Relaxed structures from a DFT study of interstitial H near the interface of amorphous HfO2 on monolayer MoS2

They can include metastable forms and reference structures, such as a clean host or a free molecule. Learned potentials proposed many of the starting structures, and made any amorphous part.

A periodic cell (H16Hf92Mo32O192S64), relaxed in HSE06+D3(BJ):
396
Lattice="12.6898 10.9897 0 -12.6898 10.9897 0 0 0 19.6023" pbc="T T T"
S -3.45 4.116 1.546
S -0.277 4.115 1.549
S -5.059 6.876 1.528
S -1.867 6.862 1.517
S 1.307 6.869 1.538
S 7.63 6.876 1.528
S -9.796 9.636 1.546
S -3.461 9.646 1.55
S -0.269 9.634 1.519
S 2.894 9.636 1.546
S 9.229 9.646 1.55
S -5.06 12.371 1.537
S 7.63 12.371 1.537
S -6.647 15.113 1.544
S -3.45 15.105 1.546
S -0.277 15.105 1.549
S 6.042 15.113 1.544
S -1.867 17.852 1.517
S 1.307 17.859 1.538
S -0.269 20.624 1.519
S 1.3 1.378 1.559
S 2.876 4.119 1.574
S 4.449 6.888 1.569
S -6.646 9.633 1.564
S 6.044 9.633 1.564
S -8.235 12.373 1.558
S -1.865 12.379 1.567
S 1.3 12.368 1.559
S 4.455 12.373 1.558
S 10.825 12.379 1.567
S 2.876 15.108 1.574
S 4.449 17.877 1.569
Mo -1.857 8.701 3.044
Mo -1.856 19.69 3.044
Mo -0.284 0.453 3.089
Mo -1.868 3.222 3.098
Mo 1.295 3.204 3.108
Mo -6.637 5.961 3.076
Mo -3.467 5.962 3.058
Mo -0.282 5.957 3.07
Mo 2.881 5.957 3.095
Mo 6.053 5.961 3.076
Mo -8.223 8.713 3.098
Mo -5.057 8.703 3.069
Mo 1.304 8.703 3.066
Mo 4.467 8.713 3.098
Mo 7.632 8.703 3.069
Mo -0.284 11.443 3.089
Mo -9.813 11.456 3.101
Mo -6.641 11.459 3.091
Mo -3.472 11.465 3.081
Mo 2.877 11.456 3.101
Mo 6.049 11.459 3.091
Mo 9.218 11.465 3.081
Mo -8.221 14.2 3.098
Mo -5.052 14.205 3.071
Mo -1.868 14.212 3.098
Mo 1.295 14.194 3.108
Mo 4.469 14.2 3.098
Mo 7.638 14.205 3.071
Mo -0.282 16.947 3.07
Mo 2.881 16.947 3.095
Mo -3.467 16.952 3.058
Mo 1.304 19.693 3.066
S 1.281 1.363 4.633
S -3.47 4.144 4.613
S -0.286 4.148 4.629
S 2.891 4.129 4.642
S -5.046 6.878 4.603
S -1.884 6.876 4.582
S 1.297 6.878 4.618
S 4.476 6.874 4.626
S 7.644 6.878 4.603
S -9.816 9.614 4.628
S -6.627 9.622 4.632
S -3.452 9.597 4.567
S -0.278 9.595 4.589
S 2.873 9.614 4.628
S 6.062 9.622 4.632
S 9.238 9.597 4.567
S -8.223 12.37 4.637
S -5.058 12.382 4.62
S -1.89 12.366 4.623
S 1.281 12.353 4.633
S 4.467 12.37 4.637
S 7.632 12.382 4.62
S 10.799 12.366 4.623
S -6.626 15.125 4.616
S -3.47 15.134 4.613
S -0.286 15.138 4.629
S 2.891 15.119 4.642
S 6.064 15.125 4.616
S -1.884 17.866 4.582
S 1.297 17.867 4.618
S 4.476 17.864 4.626
S -0.278 20.584 4.589
H -3.651 10.123 6.672
H 9.039 10.123 6.672
H -1.423 7.442 6.948
H -1.423 18.431 6.948
H -3.673 3.411 7.137
H -3.673 14.401 7.137
O -10.214 13.03 7.216
O 2.476 13.03 7.216
O -0.635 2.579 7.331
O -0.554 7.527 7.349
O -0.805 10.672 7.255
O 11.885 10.672 7.255
O -3.546 10.796 7.348
O 9.144 10.796 7.348
O -0.635 13.569 7.331
O -0.554 18.517 7.349
H -6.398 16.43 7.448
H 6.292 16.43 7.448
Hf -1.972 12.193 7.543
Hf 10.718 12.193 7.543
O 1.587 4.776 7.612
O -5.971 6.304 7.555
O 6.719 6.304 7.555
O 3.623 6.632 7.644
O 1.587 15.765 7.612
O 3.623 17.621 7.644
O -8.397 9.813 7.819
O 4.293 9.813 7.819
O -7.372 14.885 7.801
O 5.318 14.885 7.801
O -3.741 13.811 7.9
O 8.949 13.811 7.9
O -10.799 9.793 7.951
O 1.89 9.793 7.951
Hf 1.033 2.867 8.329
Hf 3.586 4.743 8.287
O -1.691 5.021 8.331
Hf -9.609 11.518 8.313
Hf 3.08 11.518 8.313
O -7.531 12.091 8.254
O 5.159 12.091 8.254
Hf 1.033 13.857 8.329
Hf 3.586 15.732 8.287
O -1.691 16.01 8.331
Hf -0.045 9.3 8.395
Hf -0.045 20.29 8.395
O -5.139 8.996 8.482
O 7.551 8.996 8.482
Hf 0.089 5.834 8.561
Hf -9.455 8.242 8.625
Hf 3.235 8.242 8.625
Hf 0.089 16.824 8.561
Hf -6.113 13.591 8.66
Hf 6.577 13.591 8.66
Hf -6.725 10.231 8.842
Hf 5.965 10.232 8.842
O 1.274 7.536 9.051
O 1.274 18.525 9.051
O -5.203 11.672 9.246
O 7.487 11.672 9.246
O 1.046 1.129 9.294
Hf -5.495 7.067 9.258
Hf 7.195 7.067 9.258
O 1.046 12.119 9.294
O -3.597 6.436 9.433
O -1.993 8.85 9.399
Hf -3.595 10.067 9.401
Hf 9.095 10.067 9.401
O -2.232 11.711 9.438
O 10.458 11.711 9.438
O -3.597 17.426 9.433
O -1.993 19.839 9.399
O 2.951 3.219 9.582
Hf -3.081 4.413 9.6
O -7.403 8.097 9.565
O 5.287 8.097 9.565
O 2.951 14.209 9.582
O -5.206 15.37 9.563
Hf -3.08 15.403 9.6
O 7.484 15.37 9.563
O 0.541 4.265 9.874
O 0.541 15.255 9.874
O 3.71 5.542 10.176
O 3.71 16.531 10.176
O 0.43 9.723 10.346
O -9.531 11.171 10.317
O 3.159 11.171 10.317
O 0.43 20.713 10.346
O -0.488 6.555 10.446
O -0.488 17.545 10.446
O -6.743 13.533 10.525
O 5.947 13.533 10.525
O -1.591 3.199 10.583
O -1.591 14.189 10.583
O 3.048 8.294 10.743
O 3.048 19.284 10.743
O -4.241 8.546 10.849
O 8.449 8.546 10.849
O -6.908 10.577 10.774
O 5.782 10.577 10.774
Hf -2.474 7.357 10.931
Hf -2.474 18.347 10.931
O -4.142 13.632 11.03
O 8.548 13.632 11.03
O -6.207 6.222 11.071
O 6.483 6.222 11.071
Hf 0.87 7.962 11.169
Hf -11.523 11.519 11.184
Hf 1.167 11.519 11.184
Hf 0.87 18.951 11.169
Hf 4.612 6.988 11.285
O -3.818 10.934 11.309
O 8.872 10.934 11.309
Hf -2.387 12.561 11.32
Hf 10.303 12.561 11.32
Hf 4.612 17.978 11.285
O -2.426 5.351 11.368
Hf -5.59 12.057 11.426
Hf 7.1 12.057 11.426
O -2.426 16.341 11.368
Hf 2.965 3.987 11.461
Hf 2.965 14.977 11.461
Hf -0.487 4.677 11.626
Hf -5.838 15.15 11.558
Hf 6.852 15.15 11.558
Hf -0.487 15.667 11.626
Hf -8.653 10.205 11.857
Hf 4.037 10.205 11.857
O 1.517 5.398 11.963
O 1.517 16.388 11.963
O 1.804 2.299 12.095
O -1.047 8.269 12.118
O 1.804 13.289 12.095
O -1.047 19.259 12.118
O -0.642 0.773 12.191
O -0.642 11.763 12.191
O -7.789 15.225 12.297
O 4.901 15.225 12.297
O -7.476 8.606 12.484
O 5.213 8.606 12.484
O -10.62 10.241 12.477
O 2.069 10.241 12.477
Hf -4.412 9.307 12.761
Hf 8.278 9.307 12.761
O -4.489 4.687 13.037
O -3.4 7.407 12.988
O 1.525 7.88 13.018
O -8.134 11.627 13.042
O 4.555 11.627 13.042
O -5.817 13.422 13.045
O 6.872 13.422 13.045
O -4.489 15.677 13.037
O -3.4 18.397 12.988
O 1.525 18.87 13.018
O 3.773 6.539 13.129
O 3.773 17.529 13.129
O -5.551 10.879 13.173
O 7.139 10.879 13.173
O -2.868 12.69 13.3
O 9.822 12.69 13.3
O -0.365 3.589 13.361
O -0.365 14.579 13.361
O -2.72 9.84 13.519
O 9.969 9.84 13.519
O -0.48 6.161 13.649
O -0.48 17.151 13.649
O 2.802 4.025 13.684
O 2.802 15.014 13.684
Hf 1.8 6.073 13.976
Hf -1.618 7.954 14.048
Hf 1.8 17.063 13.976
Hf -1.618 18.944 14.048
Hf 1.336 2.602 14.135
Hf -1.49 11.355 14.129
Hf 11.2 11.355 14.129
Hf 1.336 13.591 14.135
O -6.648 5.966 14.194
O 6.041 5.966 14.194
Hf -7.656 7.749 14.326
Hf 5.034 7.749 14.326
Hf -4.133 14.019 14.281
Hf 8.557 14.019 14.281
Hf 4.658 4.481 14.443
Hf -4.614 6.3 14.398
O -5.492 8.326 14.385
O 7.198 8.326 14.385
Hf 1.617 9.452 14.373
Hf -6.772 11.895 14.44
Hf 5.918 11.895 14.44
Hf 4.658 15.47 14.443
Hf -4.614 17.289 14.398
Hf 1.617 20.441 14.373
O -0.416 9.597 14.525
O -0.416 20.587 14.525
O -10.975 11.527 14.66
O 1.715 11.527 14.66
O -9.118 9.104 14.829
O 3.572 9.104 14.829
O -2.666 6.193 15.131
O -7.879 13.504 15.138
O 4.81 13.504 15.138
O -2.666 17.183 15.131
Hf -1.099 4.793 15.167
Hf -1.099 15.782 15.167
O -0.226 1.764 15.337
O 0.958 4.563 15.313
O -0.226 12.754 15.337
O 0.958 15.552 15.313
O -2.48 3.287 15.449
O 1.365 7.539 15.363
O -2.48 14.276 15.449
O 1.365 18.528 15.363
O -4.85 4.549 15.513
O 3.456 5.845 15.464
O -5.144 12.791 15.535
O 7.545 12.791 15.535
O -4.85 15.539 15.513
O 3.457 16.834 15.464
O -6.966 10.317 15.658
O 5.724 10.317 15.658
O -2.48 11.533 15.804
O 10.21 11.533 15.804
O -2.707 8.718 15.873
O 9.982 8.718 15.873
O 2.279 2.591 16.099
O 2.279 13.581 16.099
O -0.676 6.529 16.433
O -7.434 7.821 16.354
O 5.256 7.821 16.354
O -0.676 17.519 16.433
O -4.822 6.959 16.478
O 7.867 6.959 16.478
Hf -5.612 8.919 16.573
Hf 7.078 8.919 16.573
O -11.026 9.677 16.631
O 1.663 9.677 16.631
O -7.384 15.514 16.593
O 5.306 15.514 16.593
Hf -11.39 11.711 16.704
Hf 1.3 11.711 16.704
Hf -8.784 9.513 16.837
Hf 3.906 9.513 16.837
Hf -1.441 2.09 17.025
Hf -1.441 13.08 17.025
O -0.831 4.077 17.148
Hf -2.483 7.126 17.11
Hf -8.44 13.445 17.094
Hf 4.25 13.445 17.094
O -0.831 15.067 17.148
Hf -2.483 18.116 17.11
Hf 0.851 7.725 17.236
O -4.591 10.53 17.158
O 8.099 10.53 17.158
Hf 0.851 18.715 17.236
Hf 1.244 3.983 17.281
Hf -5.468 5.085 17.326
Hf -2.402 10.193 17.341
Hf 10.287 10.193 17.341
O -9.334 11.523 17.291
O 3.355 11.523 17.291
Hf 1.244 14.972 17.281
Hf -5.468 16.075 17.326
Hf 3.82 5.988 17.438
O -0.596 11.122 17.403
O 12.094 11.122 17.403
Hf 3.82 16.977 17.438
Hf -4.923 12.551 17.502
Hf 7.767 12.551 17.502
O 1.657 5.92 17.841
O 3.078 7.916 17.792
O 1.657 16.909 17.841
O 3.078 18.905 17.792
O -1.035 8.466 17.925
O -6.869 12.563 17.914
O 5.821 12.563 17.914
O -1.035 19.456 17.925
O 0.57 2.213 18
O 3.268 3.997 18.036
O 0.57 13.203 18
O 3.268 14.986 18.036
O -7.029 9.466 18.131
O 5.66 9.466 18.131
O -4.855 14.435 18.133
O 7.834 14.435 18.133
O -3.499 5.668 18.218
O -2.926 12.274 18.179
O 9.764 12.274 18.179
O -3.499 16.657 18.218
O -3.663 8.53 18.263
O 9.027 8.53 18.263
O -7.007 6.095 18.515
O 5.682 6.095 18.515
H -6.848 10.343 18.49
H 5.842 10.343 18.49
H -3.129 4.88 18.623
H -3.129 15.87 18.623
H -6.846 6.876 19.049
H 5.844 6.876 19.049
H -3.761 8.41 19.208
H 8.929 8.41 19.208

A periodic cell (H17Hf92Mo32O192S64, charge +1), relaxed in HSE06+D3(BJ):
397
Lattice="12.6898 10.9897 0 -12.6898 10.9897 0 0 0 19.6023" pbc="T T T"
S 1.29 1.417 1.513
S -3.456 4.158 1.528
S -0.29 4.167 1.509
S 2.88 4.176 1.528
S -5.059 6.916 1.508
S -1.872 6.909 1.493
S 1.303 6.923 1.508
S 4.451 6.942 1.543
S 7.63 6.921 1.509
S -9.794 9.666 1.502
S -6.64 9.673 1.535
S -3.458 9.692 1.524
S -0.27 9.684 1.497
S 2.894 9.687 1.526
S 6.042 9.682 1.547
S 9.222 9.692 1.53
S -8.223 12.417 1.51
S -5.052 12.416 1.51
S -1.862 12.426 1.55
S 1.3 12.415 1.545
S 4.454 12.42 1.545
S 7.625 12.416 1.524
S 10.811 12.421 1.539
S -3.447 15.149 1.529
S -0.278 15.147 1.534
S -6.64 15.161 1.514
S 6.042 15.153 1.531
S -1.871 17.891 1.498
S 1.304 17.897 1.514
S 4.45 17.914 1.546
S -0.28 20.66 1.485
S 2.876 15.151 1.56
Mo -3.467 6.005 3.038
Mo -0.285 6.003 3.039
Mo -5.055 8.746 3.045
Mo -1.856 8.746 3.021
Mo 1.303 8.75 3.042
Mo -9.803 11.493 3.042
Mo -5.053 14.248 3.047
Mo -3.47 16.994 3.041
Mo -1.861 19.732 3.021
Mo 1.302 19.738 3.033
Mo -0.298 0.489 3.052
Mo -1.868 3.264 3.071
Mo 1.293 3.261 3.05
Mo -6.637 6.005 3.058
Mo 2.88 6.007 3.061
Mo 6.05 6.006 3.051
Mo 7.629 8.747 3.051
Mo -8.222 8.756 3.065
Mo 4.465 8.761 3.078
Mo -6.637 11.502 3.057
Mo -3.47 11.509 3.058
Mo -0.284 11.489 3.073
Mo 2.876 11.502 3.087
Mo 6.047 11.505 3.079
Mo 9.214 11.51 3.063
Mo -8.222 14.246 3.054
Mo 1.294 14.24 3.095
Mo 4.468 14.246 3.086
Mo 7.637 14.248 3.058
Mo -1.869 14.256 3.084
Mo -0.285 16.991 3.052
Mo 2.88 16.992 3.076
S 1.283 1.408 4.546
S -3.451 9.641 4.544
S 9.236 9.639 4.547
S -3.465 4.187 4.594
S -0.279 4.189 4.592
S 2.888 4.176 4.594
S -5.044 6.924 4.583
S -1.881 6.92 4.557
S 1.296 6.921 4.587
S 4.471 6.918 4.6
S 7.638 6.92 4.584
S -0.279 9.638 4.568
S -9.815 9.666 4.587
S -6.628 9.668 4.601
S 2.871 9.658 4.609
S 6.06 9.665 4.616
S -8.223 12.413 4.588
S -5.06 12.423 4.593
S -1.894 12.408 4.607
S 1.279 12.398 4.619
S 4.465 12.415 4.625
S 7.632 12.425 4.607
S 10.801 12.407 4.601
S -6.635 15.166 4.585
S -3.476 15.175 4.596
S -0.289 15.184 4.615
S 2.89 15.167 4.628
S 6.064 15.172 4.602
S -1.887 17.911 4.563
S 1.296 17.919 4.593
S 4.476 17.914 4.603
S -0.281 20.626 4.558
H 2.113 1.922 6.338
H -3.662 10.13 6.669
H 9.041 10.123 6.67
H -1.398 7.458 6.898
H -1.412 18.437 6.927
H -3.644 3.418 7.141
H -3.695 14.407 7.137
O -0.824 10.689 7.235
O -10.22 13.082 7.221
O 2.482 13.05 7.211
O -0.547 7.544 7.335
O 11.91 10.667 7.266
O -3.561 10.801 7.348
O 9.164 10.789 7.349
O -0.645 13.574 7.323
O -0.552 18.516 7.347
O -0.586 2.555 7.387
H -6.406 16.425 7.446
H 6.295 16.434 7.433
O -5.961 6.304 7.548
Hf -1.994 12.209 7.535
Hf 10.733 12.184 7.544
O 6.703 6.301 7.561
O 1.58 15.768 7.608
O 3.629 17.613 7.634
O 1.561 4.749 7.661
O 3.59 6.633 7.658
O 4.291 9.827 7.816
O -7.403 14.869 7.811
O 5.326 14.886 7.795
O -8.415 9.81 7.876
O 1.887 9.818 7.941
O -3.752 13.811 7.896
O 8.981 13.814 7.902
O -10.793 9.797 7.99
Hf 3.573 4.754 8.304
O -1.663 5.018 8.349
Hf 3.085 11.54 8.312
O -7.57 12.08 8.287
O 5.165 12.101 8.253
Hf 1.024 13.862 8.316
Hf 3.585 15.721 8.273
O -1.701 16.003 8.333
Hf -0.052 9.333 8.378
Hf -9.599 11.471 8.41
Hf -0.052 20.273 8.416
Hf 0.954 2.931 8.538
O -5.14 8.99 8.49
O 7.549 9 8.482
Hf 0.082 5.888 8.57
Hf -9.454 8.208 8.65
Hf 3.226 8.267 8.618
Hf 0.078 16.816 8.556
Hf -6.127 13.59 8.677
Hf 6.586 13.597 8.655
Hf 5.964 10.24 8.839
Hf -6.72 10.215 8.871
O 1.26 7.578 9.054
O 1.274 18.511 9.054
O -5.222 11.672 9.249
O 7.494 11.672 9.242
O 1.088 1.109 9.318
Hf -5.487 7.052 9.257
Hf 7.187 7.074 9.257
O 1.052 12.129 9.286
O -3.582 6.434 9.428
O -1.994 8.852 9.392
Hf -3.593 10.067 9.399
Hf 9.095 10.068 9.402
O -2.241 11.716 9.431
O 10.471 11.713 9.438
O -3.61 17.418 9.44
O -1.989 19.84 9.402
O 2.923 3.171 9.566
Hf -3.071 4.412 9.615
O -7.398 8.08 9.575
O 5.276 8.098 9.557
O 2.956 14.208 9.579
O -5.219 15.352 9.563
Hf -3.09 15.397 9.603
O 7.496 15.373 9.561
O 0.533 4.316 9.936
O 0.543 15.249 9.874
O 3.7 5.5 10.197
O 3.705 16.538 10.158
O 0.401 9.765 10.328
O 3.157 11.175 10.316
O -9.513 11.138 10.357
O -0.503 17.535 10.437
O 0.443 20.685 10.369
O -0.479 6.581 10.465
O -6.756 13.525 10.54
O 5.958 13.534 10.519
O -1.566 3.203 10.602
O -1.597 14.185 10.58
O 3.041 8.293 10.732
O 8.447 8.547 10.847
O -6.902 10.561 10.8
O 5.777 10.584 10.771
O 3.051 19.259 10.765
Hf -2.475 7.366 10.934
O -4.238 8.545 10.851
Hf -2.48 18.339 10.936
O -4.149 13.629 11.035
O 8.563 13.637 11.025
O -6.194 6.213 11.074
O 6.468 6.216 11.062
Hf 0.854 8.022 11.17
Hf -11.53 11.476 11.228
Hf 1.166 11.537 11.179
Hf 0.874 18.908 11.184
Hf 4.598 6.987 11.277
O -3.821 10.933 11.309
O 8.878 10.936 11.308
Hf -2.39 12.557 11.322
Hf 10.308 12.564 11.327
Hf 4.62 17.952 11.299
O -2.431 5.36 11.375
Hf -5.591 12.055 11.444
Hf 7.107 12.056 11.42
Hf 2.951 14.99 11.449
O -2.433 16.334 11.372
Hf 2.977 3.949 11.496
Hf -5.84 15.147 11.567
Hf 6.854 15.148 11.559
Hf -0.495 15.66 11.624
Hf -0.5 4.708 11.701
Hf -8.631 10.178 11.91
Hf 4.031 10.202 11.853
O 1.529 5.336 12.006
O 1.507 16.418 11.951
O 1.807 2.271 12.104
O -1.057 8.292 12.125
O 1.8 13.299 12.089
O -1.049 19.242 12.12
O -0.642 0.756 12.199
O -0.643 11.767 12.191
O -7.784 15.207 12.314
O 4.892 15.238 12.28
O 2.043 10.21 12.448
O -7.457 8.582 12.499
O 5.208 8.599 12.472
O -10.602 10.237 12.508
Hf -4.419 9.298 12.768
Hf 8.274 9.304 12.761
O -4.487 4.677 13.038
O -3.403 7.402 12.991
O 1.512 7.856 13.012
O 6.868 13.418 13.037
O -4.49 15.674 13.041
O -3.405 18.392 12.987
O 1.518 18.872 13.037
O 3.771 6.535 13.122
O -8.12 11.623 13.061
O 4.531 11.614 13.052
O -5.816 13.42 13.057
O 3.765 17.525 13.134
O -5.543 10.877 13.189
O 7.128 10.874 13.162
O -2.869 12.686 13.302
O 9.821 12.684 13.302
O -0.38 3.558 13.381
O -0.363 14.581 13.359
O -2.728 9.834 13.526
O 9.964 9.836 13.523
O -0.507 6.129 13.613
O 2.823 3.988 13.701
O 2.791 15.021 13.674
O -0.479 17.15 13.662
Hf 1.818 6.06 13.982
Hf 1.792 17.06 13.984
Hf -1.626 7.95 14.054
Hf -1.491 11.348 14.129
Hf 11.191 11.348 14.143
Hf 1.332 13.588 14.133
Hf -1.623 18.94 14.052
Hf 1.336 2.585 14.154
O -6.651 5.951 14.187
O 6.041 5.96 14.194
Hf -7.66 7.728 14.345
Hf 5.035 7.743 14.318
Hf -4.13 14.016 14.289
Hf 8.552 14.011 14.286
Hf -4.617 6.29 14.4
O -5.494 8.315 14.395
O 7.194 8.322 14.38
Hf 1.611 9.439 14.364
Hf 5.91 11.887 14.434
Hf 4.65 15.463 14.438
Hf -4.615 17.286 14.402
Hf 1.613 20.431 14.4
Hf 4.673 4.461 14.463
O -0.421 9.588 14.529
Hf -6.759 11.886 14.466
O -0.421 20.583 14.529
O 1.708 11.517 14.643
O -10.977 11.519 14.678
O -9.113 9.1 14.834
O 3.567 9.095 14.814
O -2.672 6.178 15.131
O 4.806 13.499 15.128
O -2.666 17.183 15.135
Hf -1.106 4.779 15.171
O -7.874 13.487 15.162
Hf -1.099 15.78 15.178
O 0.956 4.554 15.309
O -0.228 12.748 15.335
O 0.957 15.546 15.318
O -0.229 1.753 15.354
O 1.363 7.528 15.354
O 1.366 18.519 15.379
O -2.486 3.275 15.458
O -4.857 4.537 15.512
O 3.459 5.83 15.462
O -5.137 12.79 15.548
O 7.538 12.778 15.531
O -2.478 14.273 15.453
O -4.853 15.535 15.517
O 3.461 16.835 15.464
O -6.965 10.308 15.674
O 5.72 10.309 15.652
O -2.48 11.526 15.805
O 10.204 11.527 15.816
O -2.718 8.707 15.872
O 9.985 8.715 15.88
O 2.275 2.58 16.112
O 2.277 13.572 16.091
O 5.249 7.813 16.345
O -0.681 6.534 16.408
O -7.431 7.809 16.366
O -4.825 6.942 16.478
O 7.863 6.956 16.479
O -0.676 17.505 16.451
Hf -5.604 8.906 16.584
Hf 7.072 8.913 16.572
O -11.028 9.668 16.643
O 1.66 9.666 16.618
O -7.383 15.51 16.6
O 5.301 15.504 16.59
Hf -11.396 11.703 16.723
Hf 1.297 11.7 16.693
Hf -8.78 9.505 16.849
Hf 3.9 9.505 16.826
Hf -1.447 2.085 17.037
Hf -1.439 13.07 17.027
O -0.834 4.077 17.15
Hf -2.489 7.114 17.108
Hf -8.442 13.43 17.112
Hf 4.248 13.435 17.087
Hf -2.482 18.112 17.116
Hf 0.845 7.72 17.23
O -4.59 10.527 17.159
O 8.095 10.519 17.163
O -0.83 15.055 17.154
Hf 1.241 3.978 17.284
Hf -5.472 5.072 17.326
Hf -2.406 10.185 17.341
O -9.338 11.514 17.31
O 3.352 11.512 17.279
Hf 1.244 14.96 17.285
Hf -5.468 16.073 17.331
Hf 0.851 18.702 17.253
Hf 3.818 5.984 17.438
Hf 10.283 10.186 17.355
O -0.596 11.109 17.398
O 12.089 11.117 17.419
Hf 3.819 16.966 17.442
Hf -4.919 12.547 17.516
Hf 7.762 12.54 17.5
O 1.649 5.916 17.836
O 3.072 7.909 17.785
O 1.661 16.896 17.849
O 3.079 18.895 17.799
O -1.044 8.451 17.924
O -6.867 12.554 17.927
O 5.816 12.553 17.91
O -1.035 19.449 17.934
O 0.562 2.213 18.012
O 3.265 3.994 18.038
O 0.573 13.187 17.996
O 3.268 14.972 18.034
O -7.026 9.456 18.139
O 5.652 9.454 18.125
O -4.856 14.433 18.14
O 7.833 14.423 18.132
O -3.502 5.656 18.217
O -2.922 12.264 18.183
O 9.757 12.264 18.187
O -3.5 16.653 18.219
O -3.681 8.518 18.253
O 9.028 8.523 18.271
O -7.009 6.08 18.517
O 5.68 6.101 18.511
H -6.844 10.335 18.493
H 5.833 10.328 18.49
H -3.13 4.869 18.619
H -3.128 15.864 18.618
H -6.846 6.863 19.047
H 5.839 6.893 19.029
H -3.793 8.388 19.196
H 8.925 8.385 19.213
